Relaxed structures from a DFT study of these cases:
- a Ga dangling bond (backed by two As and one O) with added H near the interface of Al2O3 on cation-terminated In0.5Ga0.5As(001)
- a Ga dangling bond (backed by two As and one O) near the interface of Al2O3 on cation-terminated In0.5Ga0.5As(001)

They can include metastable forms and reference structures, such as a clean host or a free molecule. Learned potentials proposed many of the starting structures, and made any amorphous part.

A periodic cell (Al58As48Ga28H3In28O98, net moment 1 μB), relaxed in r2SCAN:
263
Lattice="11.849 0 0 0 11.7451 0 0.4268 0.5867 31.418" pbc="T T T"
In 6.538 5.625 0.018
In 0.474 0.109 0.059
Ga 9.106 3.131 0.099
O 7.888 10.592 0.13
Ga 2.674 3.302 0.237
In 11.439 6.602 0.272
In 6.143 0.059 0.455
Ga 8.985 9.273 0.85
Ga 2.922 9.166 0.86
As 4.397 4.731 1.51
As 7.661 1.807 1.657
As 10.27 4.707 1.661
As 7.548 7.462 1.745
As 1.697 1.662 1.824
As 1.561 7.461 1.828
As 10.563 10.774 1.884
As 4.439 10.624 2.009
In 0.067 3.214 3.118
In 5.939 3.264 3.077
Ga 9.035 0.36 3.221
Ga 3.119 6.07 3.182
Ga 8.898 6.07 3.244
In 6.016 8.955 3.284
In 0.095 9.108 3.316
Ga 3.023 0.343 3.393
As 1.706 4.628 4.634
As 7.655 10.532 4.622
As 4.48 1.792 4.719
As 10.325 1.835 4.707
As 7.535 4.625 4.693
As 4.354 7.571 4.723
As 10.312 7.565 4.676
As 1.702 10.542 4.788
In 6.059 0.239 6.13
In 0.112 6.12 6.118
Ga 8.973 9.066 6.133
In 11.9 0.304 6.156
Ga 3.057 3.211 6.157
Ga 8.942 3.224 6.178
In 5.989 6.122 6.181
Ga 3.042 9.059 6.205
As 1.681 1.747 7.622
As 7.62 1.719 7.637
As 10.338 4.68 7.616
As 1.67 7.596 7.637
As 7.598 7.621 7.62
As 4.446 10.521 7.612
As 10.325 10.538 7.61
As 4.395 4.659 7.653
Ga 3.021 0.21 9.032
Ga 8.983 0.254 9.097
In 6.009 3.184 9.106
In 11.915 3.198 9.103
Ga 3.033 6.134 9.097
Ga 8.978 6.153 9.075
In 6.005 9.064 9.128
In 11.901 9.064 9.09
As 4.411 1.636 10.521
As 1.651 10.542 10.543
As 10.343 1.715 10.583
As 1.619 4.734 10.553
As 7.617 4.696 10.552
As 4.415 7.561 10.58
As 10.329 7.591 10.581
As 7.623 10.535 10.571
H 4.476 3.905 10.945
Ga 3.121 3.37 11.941
Ga 8.996 3.244 12.007
Ga 3.009 9.044 11.967
Ga 8.973 9.059 12.033
In 6.079 0.291 12.051
In 11.97 0.288 12.08
In 6.044 6.139 12.094
In 11.925 6.167 12.106
As 1.725 1.883 13.433
As 4.397 10.511 13.359
As 7.632 1.84 13.497
As 10.329 10.515 13.492
As 10.359 4.65 13.558
As 4.423 4.721 13.59
As 7.663 7.605 13.578
As 1.666 7.669 13.563
Ga 3.086 0.307 14.728
Ga 9.003 0.316 14.887
In 5.998 9.156 14.9
In 5.985 3.21 15.047
Ga 3.047 6.182 14.993
In 11.967 3.228 15.086
Ga 9.028 6.09 15.071
In 11.81 9.025 15.073
As 1.618 10.742 16.196
As 4.502 1.481 16.34
As 7.472 10.791 16.303
As 4.509 7.611 16.412
As 10.388 1.604 16.486
As 7.667 4.567 16.545
As 1.766 4.736 16.505
As 10.389 7.464 16.687
Ga 2.905 9.104 17.415
Ga 8.768 9.141 17.498
Ga 3.08 2.934 17.628
In 6.43 6.467 17.801
In 0.437 0.506 18.02
Ga 8.903 2.839 18.006
O 1.536 8.038 18.151
In 6.1 0.414 18.283
In 0.502 6.219 18.318
O 7.393 8.188 18.392
O 1.633 2.146 18.583
O 7.874 1.516 18.924
O 4.354 3.354 18.938
H 9.678 3.715 19.026
O 2.817 10.064 19.095
O 8.763 10.193 19.122
O 3.387 6.043 19.51
O 4.354 0.725 19.599
Al 1.37 9.015 19.592
O 5.743 10.272 19.672
O 0.751 4.646 19.77
Al 4.599 4.861 19.784
O 6.09 5.853 19.793
Al 7.24 9.322 19.761
O 11.517 9.356 19.835
O 11.685 11.783 19.952
Al 1.176 2.977 20.07
Al 10.213 10.665 20.126
Al 4.061 10.813 20.147
O 11.818 6.98 20.474
Al 4.404 2.269 20.572
Al 8.045 1.494 20.745
O 11.494 2.52 20.819
O 6.306 2.223 20.895
O 2.294 8.343 20.946
Al 3.126 6.835 20.996
O 9.607 0.511 21.115
O 2.628 2.948 21.085
O 7.223 8.232 21.196
Al 0.491 5.533 21.255
Al 11.033 8.362 21.338
O 4.783 4.043 21.37
Al 6.229 6.734 21.361
O 9.617 9.566 21.414
O 8.598 3.116 21.5
Al 11.456 0.864 21.632
O 3.227 10.636 21.804
Al 10.327 3.303 21.943
Al 6.742 3.707 21.907
O 7.376 11.939 21.912
O 2.157 5.681 21.996
O 4.581 6.946 21.986
O 4.336 1.22 22.168
O 10.99 4.926 22.235
O 1.282 0.937 22.384
Al 3.101 4.093 22.433
O 6.959 5.456 22.358
O 9.925 7.409 22.469
Al 8.523 8.571 22.495
O 0.369 9.068 22.521
Al 2.188 9.265 22.472
Al 6.018 1.104 22.603
Al 9.011 11.503 22.803
Al 2.908 12.125 22.814
O 10.894 11.456 23.03
O 11.043 2.329 23.248
O 6.552 2.711 23.356
Al 10.307 6.046 23.49
O 1.636 3.758 23.603
O 2.911 8.11 23.634
O 4.191 4.759 23.695
O 8.578 9.978 23.672
Al 1.073 2.07 23.791
Al 3.837 6.568 23.802
O 7.634 7.699 23.83
Al 11.835 10.236 23.819
O 8.863 1.178 23.946
Al 7.297 6.001 24.047
O 1.819 10.341 24.073
O 8.978 5.186 24.239
O 6.197 0.469 24.37
O 2.828 1.297 24.356
O 11.784 6.371 24.437
Al 7.357 1.786 24.601
Al 1.213 5.115 24.727
O 5.314 6.816 24.73
Al 10.342 1.68 24.894
Al 8.201 8.947 25.096
Al 2.429 8.988 25.099
O 12.121 1.452 25.231
Al 5.068 4.649 25.24
O 6.828 4.789 25.248
O 11.046 9.558 25.235
O 2.661 5.947 25.252
O 6.379 9.548 25.389
O 9.5 7.567 25.553
Al 8.564 4.144 25.707
Al 11.431 7.774 25.705
O 10.264 3.358 25.778
Al 6.102 11.229 25.845
Al 3.721 1.462 25.882
Al 5.422 8.162 25.893
O 4.658 3.024 25.962
O 7.854 2.523 26.07
O 1.271 8.316 26.215
O 3.755 8.758 26.219
O 9.774 0.497 26.268
O 1.063 4.304 26.306
O 4.596 11.8 26.535
O 8.614 9.701 26.695
Al 10.309 10.506 26.698
Al 0.766 1.046 26.84
O 4.561 5.357 26.902
Al 2.648 5.105 27.019
O 11.166 6.564 27.049
O 2.421 1.488 27.122
Al 11.445 3.663 27.087
Al 9.402 6.648 27.054
O 6.595 7.471 27.081
O 12.121 11.172 27.062
O 6.97 12.049 27.2
O 8.751 5.037 27.255
Al 8.483 1.271 27.362
Al 2.624 8.093 27.598
Al 4.886 3.658 27.734
O 11.574 2.066 27.867
O 1.943 6.449 27.983
Al 7.649 8.834 28.032
Al 5.624 6.328 28.126
O 3.132 3.808 28.207
O 10.84 9.447 28.209
Al 12.132 6.202 28.448
O 4.188 7.555 28.408
O 6.073 9.708 28.44
Al 5.438 12.096 28.351
O 4.939 2.085 28.465
O 8.832 2.657 28.538
O 6.295 4.608 28.473
O 8.883 7.459 28.464
Al 12.23 10.411 28.62
Al 8.04 4.212 28.719
O 11.77 4.491 28.685
O 1.978 9.52 28.69
Al 3.106 1.95 28.757
O 9.254 12.04 28.813
O 3.733 11.896 29.145
Al 10.571 1.411 29.222
Al 5.212 8.561 29.432
Al 10.008 8.47 29.459
O 8.452 9.495 29.52
O 6.206 7.11 29.744
O 11.451 7.179 29.678
O 11.763 11.769 29.718
Al 3.041 10.469 29.764
Al 8.092 11.154 29.787
O 6.536 12.023 29.829
O 1.739 2.126 29.913
Al 0.654 3.53 30.018
O 8.343 4.743 30.434
O 10.907 2.672 30.568
O 4.195 9.375 30.587
H 4.141 3.24 30.685
O 1.504 4.645 31.066
O 10.469 8.806 31.18
O 2.15 10.773 31.248

A periodic cell (Al58As48Ga28H3In28O98, net moment 1 μB), relaxed in r2SCAN:
263
Lattice="11.849 0 0 0 11.7451 0 0.4268 0.5867 31.418" pbc="T T T"
In 0.477 0.12 0.034
Ga 9.167 3.123 0.066
O 7.918 10.612 0.122
Ga 2.69 3.393 0.299
In 11.433 6.613 0.295
In 6.168 0.072 0.438
Ga 2.928 9.176 0.866
Ga 8.986 9.28 0.882
As 4.314 4.91 1.53
As 7.661 1.857 1.63
As 10.251 4.728 1.678
As 1.678 1.69 1.817
As 7.5 7.529 1.757
As 1.516 7.528 1.87
As 10.553 10.826 1.883
As 4.436 10.662 2.002
In 5.917 3.386 2.948
In 0.065 3.255 3.107
Ga 8.998 0.398 3.204
Ga 3.03 6.111 3.227
Ga 8.865 6.14 3.223
In 6.018 9.015 3.301
In 0.077 9.19 3.335
Ga 3.016 0.393 3.374
As 4.532 1.853 4.637
As 10.283 1.898 4.697
As 1.659 4.656 4.691
As 7.499 4.677 4.669
As 4.31 7.649 4.732
As 10.302 7.613 4.687
As 7.643 10.59 4.659
As 1.692 10.624 4.83
In 6.04 0.303 6.121
In 11.804 0.349 6.144
Ga 3.154 3.276 6.068
In 0.099 6.182 6.134
In 5.961 6.19 6.144
Ga 8.959 9.107 6.132
Ga 8.867 3.254 6.156
Ga 3.034 9.124 6.236
As 1.882 1.64 7.486
As 10.243 4.776 7.586
As 7.57 7.666 7.62
As 4.46 10.575 7.644
As 10.297 10.571 7.645
As 7.575 1.771 7.666
As 4.398 4.712 7.652
As 1.648 7.65 7.663
H 1.357 2.709 8.447
Ga 3.124 0.24 9.142
Ga 8.92 0.274 9.092
In 5.996 3.257 9.127
Ga 3.024 6.181 9.077
Ga 8.915 6.225 9.094
In 5.998 9.094 9.134
In 11.892 9.113 9.119
In 11.547 3.522 9.411
As 4.403 1.782 10.595
As 7.604 4.734 10.591
As 1.658 4.759 10.603
As 4.399 7.592 10.587
As 10.317 7.624 10.597
As 1.657 10.579 10.569
As 7.593 10.563 10.603
As 10.266 1.679 10.662
Ga 3.01 3.241 12.03
Ga 2.997 9.064 11.987
In 6.035 0.335 12.058
In 11.954 0.266 12.123
Ga 8.939 3.263 12.075
In 6.026 6.18 12.105
In 11.916 6.209 12.14
Ga 8.947 9.074 12.055
As 4.385 10.528 13.374
As 7.603 1.835 13.54
As 1.644 1.852 13.522
As 4.393 4.683 13.504
As 10.305 10.51 13.525
As 10.348 4.669 13.577
As 7.643 7.619 13.601
As 1.665 7.689 13.587
Ga 3.071 0.295 14.766
Ga 8.992 0.323 14.92
In 5.982 9.172 14.918
In 5.943 3.228 15.043
Ga 3.046 6.149 14.958
In 11.923 3.253 15.146
Ga 9.006 6.098 15.091
In 11.795 9.022 15.105
As 1.609 10.728 16.224
As 4.501 1.478 16.347
As 7.467 10.787 16.325
As 4.501 7.587 16.392
As 10.376 1.603 16.522
As 7.637 4.567 16.543
As 1.776 4.736 16.512
As 10.382 7.451 16.707
Ga 2.908 9.079 17.416
Ga 8.77 9.134 17.512
Ga 3.084 2.924 17.636
In 6.419 6.472 17.809
In 0.438 0.499 18.044
Ga 8.886 2.847 18.02
O 1.538 8.025 18.155
In 6.106 0.409 18.302
In 0.514 6.208 18.34
O 7.388 8.188 18.398
O 1.639 2.138 18.585
O 7.884 1.504 18.927
O 4.364 3.342 18.937
H 9.648 3.753 19.021
O 2.836 10.041 19.094
O 8.776 10.183 19.132
O 3.401 6.031 19.511
O 4.354 0.712 19.591
Al 1.383 9.003 19.6
O 5.756 10.267 19.681
O 0.771 4.632 19.775
Al 4.612 4.846 19.789
O 6.1 5.841 19.793
Al 7.251 9.316 19.777
O 11.528 9.34 19.838
O 11.705 11.765 19.971
Al 1.188 2.962 20.079
Al 10.229 10.653 20.139
Al 4.071 10.799 20.152
O 11.832 6.962 20.474
Al 4.415 2.252 20.577
Al 8.06 1.473 20.751
O 11.499 2.507 20.805
O 6.317 2.2 20.888
O 2.306 8.323 20.948
Al 3.144 6.818 21.002
O 9.622 0.493 21.119
O 2.644 2.933 21.087
O 7.238 8.216 21.2
Al 0.509 5.517 21.263
Al 11.047 8.346 21.342
O 4.799 4.023 21.37
Al 6.245 6.717 21.367
O 9.629 9.549 21.42
O 8.611 3.097 21.496
Al 11.466 0.862 21.657
O 3.241 10.611 21.802
Al 10.339 3.29 21.94
Al 6.754 3.684 21.906
O 7.387 11.909 21.902
O 2.175 5.663 21.997
O 4.598 6.929 21.988
O 4.351 1.189 22.159
O 11.01 4.908 22.238
O 1.304 0.918 22.381
Al 3.118 4.076 22.44
O 6.974 5.433 22.351
O 9.945 7.39 22.467
Al 8.54 8.548 22.501
O 0.385 9.05 22.523
Al 2.203 9.243 22.477
Al 6.031 1.073 22.6
Al 9.023 11.474 22.805
Al 2.924 12.097 22.818
O 10.907 11.43 23.037
O 11.064 2.287 23.22
O 6.564 2.681 23.349
Al 10.329 6.033 23.498
O 1.652 3.739 23.603
O 2.929 8.09 23.636
O 4.211 4.738 23.697
O 8.591 9.952 23.676
Al 1.109 2.047 23.793
Al 3.853 6.547 23.814
O 7.653 7.669 23.826
Al 11.853 10.215 23.827
O 8.875 1.16 23.932
Al 7.322 5.971 24.041
O 1.841 10.324 24.07
O 9 5.151 24.211
O 2.855 1.284 24.349
O 11.812 6.348 24.438
O 6.213 12.183 24.357
Al 7.369 1.76 24.597
Al 1.238 5.094 24.736
O 5.333 6.787 24.737
Al 10.368 1.64 24.876
Al 8.218 8.914 25.101
Al 2.454 8.972 25.104
O 12.146 1.41 25.215
Al 5.094 4.635 25.245
O 6.856 4.758 25.236
O 11.068 9.528 25.238
O 2.688 5.926 25.257
O 6.396 9.515 25.382
O 9.527 7.528 25.538
O 10.301 3.323 25.744
Al 8.601 4.109 25.676
Al 11.461 7.75 25.71
Al 6.113 11.196 25.832
Al 3.747 1.445 25.88
Al 5.441 8.134 25.905
O 4.689 3.002 25.957
O 7.883 2.494 26.061
O 1.298 8.295 26.214
O 3.778 8.739 26.22
O 9.798 12.197 26.236
O 1.091 4.278 26.307
O 4.611 11.772 26.519
O 8.634 9.662 26.698
Al 10.329 10.471 26.706
Al 0.791 1.016 26.831
O 4.595 5.332 26.912
Al 2.676 5.082 27.034
O 2.444 1.466 27.112
Al 11.466 3.64 27.077
Al 9.432 6.626 27.052
O 11.196 6.554 27.059
O 6.628 7.443 27.072
O 12.142 11.143 27.059
O 8.812 4.999 27.215
O 6.987 12.016 27.176
Al 8.515 1.21 27.33
Al 2.647 8.071 27.606
Al 4.927 3.63 27.734
O 11.603 2.042 27.846
O 1.962 6.427 27.989
Al 7.661 8.799 28.041
Al 5.672 6.298 28.135
O 3.169 3.781 28.206
O 10.856 9.425 28.22
Al 5.459 12.058 28.344
O 6.366 4.561 28.442
O 4.212 7.532 28.404
O 6.079 9.681 28.439
O 4.966 2.052 28.458
O 8.936 2.59 28.484
Al 12.151 6.184 28.468
O 8.907 7.434 28.46
Al 0.394 10.397 28.626
Al 3.134 1.925 28.749
Al 8.123 4.148 28.663
O 11.796 4.467 28.676
O 1.992 9.498 28.693
O 9.278 11.981 28.779
O 3.757 11.866 29.131
Al 10.557 1.416 29.187
Al 5.229 8.527 29.446
Al 10.017 8.45 29.472
O 8.455 9.463 29.53
O 6.238 7.084 29.732
O 11.47 7.171 29.695
O 11.769 11.763 29.705
Al 3.058 10.448 29.763
Al 8.117 11.128 29.784
O 6.564 12.003 29.815
O 1.775 2.111 29.905
Al 0.691 3.513 30.011
O 8.536 4.684 30.305
O 10.955 2.638 30.564
O 4.202 9.35 30.597
H 4.151 3.301 30.754
O 1.499 4.652 31.064
O 10.46 8.802 31.2
O 2.164 10.782 31.24
In 7.066 6.114 31.397

A periodic cell (Al58As48Ga28H3In28O98, charge -1), relaxed in r2SCAN:
263
Lattice="11.849 0 0 0 11.7451 0 0.4268 0.5867 31.418" pbc="T T T"
In 6.553 5.618 0.01
In 0.473 0.089 0.06
Ga 9.12 3.117 0.086
O 7.923 10.595 0.12
Ga 2.694 3.297 0.24
In 11.462 6.601 0.259
In 6.164 0.041 0.456
Ga 2.921 9.119 0.838
Ga 8.998 9.262 0.856
As 4.403 4.737 1.515
As 7.676 1.799 1.648
As 10.318 4.686 1.616
As 7.56 7.457 1.742
As 1.695 1.649 1.803
As 1.555 7.451 1.844
As 10.573 10.76 1.894
As 4.462 10.548 1.96
In 0.083 3.206 3.124
In 5.955 3.26 3.073
Ga 9.042 0.351 3.229
Ga 3.126 6.064 3.198
Ga 8.966 6.061 3.184
Ga 3.032 0.268 3.303
In 6.025 8.928 3.306
In 0.098 9.101 3.344
As 4.486 1.686 4.602
As 1.717 4.621 4.648
As 7.623 4.625 4.612
As 7.657 10.522 4.631
As 10.341 1.827 4.711
As 10.323 7.545 4.682
As 4.341 7.575 4.759
As 1.718 10.545 4.78
Ga 3.082 3.084 6.031
In 6.058 0.246 6.132
In 6.088 6.122 6.079
Ga 8.979 9.054 6.137
In 11.919 0.3 6.172
Ga 8.95 3.227 6.175
In 0.128 6.126 6.155
Ga 3.032 9.093 6.256
As 4.747 4.288 7.279
As 7.652 1.694 7.631
As 1.694 1.771 7.626
As 10.335 4.69 7.631
As 7.578 7.629 7.63
As 10.32 10.541 7.606
As 1.612 7.668 7.676
As 4.436 10.574 7.654
H 3.832 5.408 8.306
Ga 3.041 0.297 9.099
Ga 9.008 0.261 9.086
In 6.088 3.127 9.127
In 11.943 3.245 9.126
Ga 8.974 6.176 9.082
In 11.875 9.121 9.115
In 5.993 9.097 9.151
Ga 2.934 6.355 9.289
As 4.383 1.781 10.585
As 10.337 1.752 10.584
As 7.597 4.731 10.563
As 1.613 4.76 10.64
As 10.317 7.618 10.6
As 1.639 10.596 10.569
As 7.618 10.575 10.581
As 4.406 7.7 10.71
In 6.034 0.336 12.034
Ga 3.007 3.283 12.022
Ga 8.982 3.27 12.016
Ga 8.937 9.075 12.045
Ga 2.989 9.154 12.049
In 11.92 0.304 12.091
In 6.031 6.186 12.106
In 11.883 6.175 12.146
As 4.384 10.592 13.422
As 7.622 1.848 13.495
As 1.64 1.865 13.506
As 4.403 4.691 13.513
As 10.303 10.518 13.512
As 10.314 4.672 13.596
As 7.643 7.622 13.609
As 1.645 7.693 13.575
Ga 3.061 0.347 14.783
Ga 8.983 0.331 14.898
Ga 3.036 6.167 14.945
In 5.978 9.181 14.906
In 5.967 3.227 15.022
In 11.919 3.259 15.12
Ga 8.988 6.099 15.101
In 11.787 9.027 15.092
As 1.597 10.744 16.22
As 7.458 10.801 16.32
As 4.497 1.517 16.361
As 4.488 7.607 16.388
As 10.362 1.618 16.512
As 1.76 4.751 16.503
As 7.625 4.571 16.564
As 10.362 7.468 16.711
Ga 2.888 9.093 17.41
Ga 8.754 9.152 17.51
Ga 3.07 2.958 17.633
In 6.397 6.484 17.803
In 0.422 0.517 18.028
Ga 8.878 2.86 18.016
O 1.53 8.03 18.164
In 6.091 0.433 18.285
In 0.47 6.224 18.308
O 7.373 8.197 18.402
O 1.627 2.155 18.588
O 7.87 1.524 18.94
O 4.346 3.359 18.956
H 9.651 3.74 19.036
O 2.814 10.056 19.099
O 8.752 10.197 19.144
O 3.397 6.048 19.518
O 4.341 0.726 19.61
Al 1.366 9.014 19.596
O 5.73 10.269 19.693
O 0.751 4.654 19.773
Al 4.605 4.864 19.794
O 6.095 5.855 19.806
Al 7.225 9.328 19.77
O 11.512 9.358 19.842
O 11.682 11.783 19.968
Al 1.171 2.985 20.072
Al 10.21 10.668 20.133
Al 4.052 10.811 20.147
O 11.814 6.987 20.488
Al 4.393 2.271 20.575
Al 8.042 1.497 20.752
O 11.489 2.525 20.82
O 6.299 2.223 20.906
Al 3.126 6.837 21.002
O 2.29 8.342 20.953
O 9.605 0.518 21.126
O 2.621 2.951 21.092
O 7.223 8.237 21.206
Al 0.489 5.538 21.257
Al 11.032 8.367 21.345
O 4.78 4.046 21.381
Al 6.229 6.737 21.369
O 9.621 9.578 21.432
O 8.592 3.12 21.511
Al 11.452 0.869 21.637
O 3.222 10.636 21.809
Al 10.323 3.305 21.943
Al 6.736 3.71 21.914
O 7.372 11.939 21.915
O 2.156 5.682 22.002
O 4.58 6.947 21.994
O 4.33 1.225 22.175
O 10.987 4.928 22.237
O 1.28 0.938 22.386
Al 3.099 4.096 22.434
O 6.953 5.458 22.368
O 9.923 7.413 22.473
Al 8.522 8.575 22.5
O 0.368 9.071 22.527
Al 2.186 9.265 22.475
Al 6.013 1.106 22.6
Al 9.009 11.501 22.803
Al 2.905 12.125 22.814
O 10.892 11.462 23.044
O 11.042 2.33 23.245
O 6.544 2.712 23.364
Al 10.302 6.047 23.491
O 1.636 3.757 23.605
O 2.91 8.109 23.636
O 4.189 4.754 23.703
O 8.574 9.981 23.68
Al 1.074 2.07 23.791
Al 3.84 6.567 23.809
O 7.639 7.699 23.834
Al 11.835 10.238 23.824
O 8.86 1.18 23.942
Al 7.285 6.006 24.057
O 1.817 10.342 24.078
O 8.975 5.189 24.242
O 6.194 0.465 24.366
O 2.826 1.291 24.358
O 11.784 6.369 24.435
Al 7.354 1.782 24.6
Al 1.213 5.116 24.726
O 5.325 6.822 24.723
Al 10.343 1.672 24.887
Al 8.202 8.942 25.099
Al 2.428 8.987 25.099
O 12.123 1.447 25.227
Al 5.074 4.613 25.234
O 6.828 4.781 25.249
O 11.046 9.552 25.235
O 2.659 5.95 25.251
O 6.381 9.542 25.387
O 9.504 7.562 25.555
Al 8.567 4.137 25.702
Al 11.431 7.768 25.705
O 10.267 3.352 25.772
Al 6.105 11.222 25.839
Al 3.725 1.441 25.879
Al 5.425 8.16 25.896
O 4.67 2.995 25.957
O 7.857 2.518 26.067
O 1.272 8.308 26.212
O 3.755 8.756 26.213
O 1.068 4.295 26.301
O 9.776 12.233 26.255
O 4.597 11.78 26.53
O 8.615 9.695 26.695
Al 10.308 10.5 26.696
Al 0.771 1.035 26.833
O 4.568 5.334 26.886
Al 2.655 5.092 27.014
O 11.171 6.549 27.044
O 2.427 1.47 27.118
Al 11.45 3.653 27.082
Al 9.407 6.638 27.052
O 6.608 7.457 27.067
O 12.124 11.162 27.054
O 6.974 12.041 27.19
O 8.756 5.027 27.25
Al 8.489 1.261 27.355
Al 2.626 8.079 27.588
Al 4.893 3.638 27.729
O 11.577 2.054 27.855
O 1.948 6.436 27.977
Al 7.653 8.822 28.03
Al 5.637 6.308 28.109
O 3.141 3.791 28.195
O 10.841 9.437 28.2
Al 12.137 6.188 28.444
O 4.198 7.531 28.377
O 6.069 9.691 28.422
Al 5.448 12.075 28.352
O 4.947 2.065 28.459
O 8.836 2.641 28.527
O 6.303 4.588 28.458
O 8.889 7.45 28.461
Al 12.234 10.397 28.61
Al 8.048 4.195 28.713
O 11.777 4.477 28.68
O 1.981 9.506 28.674
Al 3.115 1.931 28.753
O 9.269 12.024 28.796
O 3.743 11.876 29.138
Al 10.586 1.394 29.216
Al 5.212 8.537 29.41
Al 10.014 8.461 29.457
O 8.453 9.486 29.514
O 6.211 7.092 29.724
O 11.464 7.182 29.663
O 11.771 11.751 29.708
Al 3.042 10.452 29.753
Al 8.113 11.147 29.786
O 6.553 12.004 29.822
O 1.745 2.105 29.895
Al 0.67 3.514 30.013
O 8.36 4.727 30.416
O 10.921 2.652 30.554
O 4.18 9.334 30.556
H 4.156 3.232 30.682
O 1.532 4.637 31.038
O 10.477 8.8 31.173
O 2.152 10.752 31.236
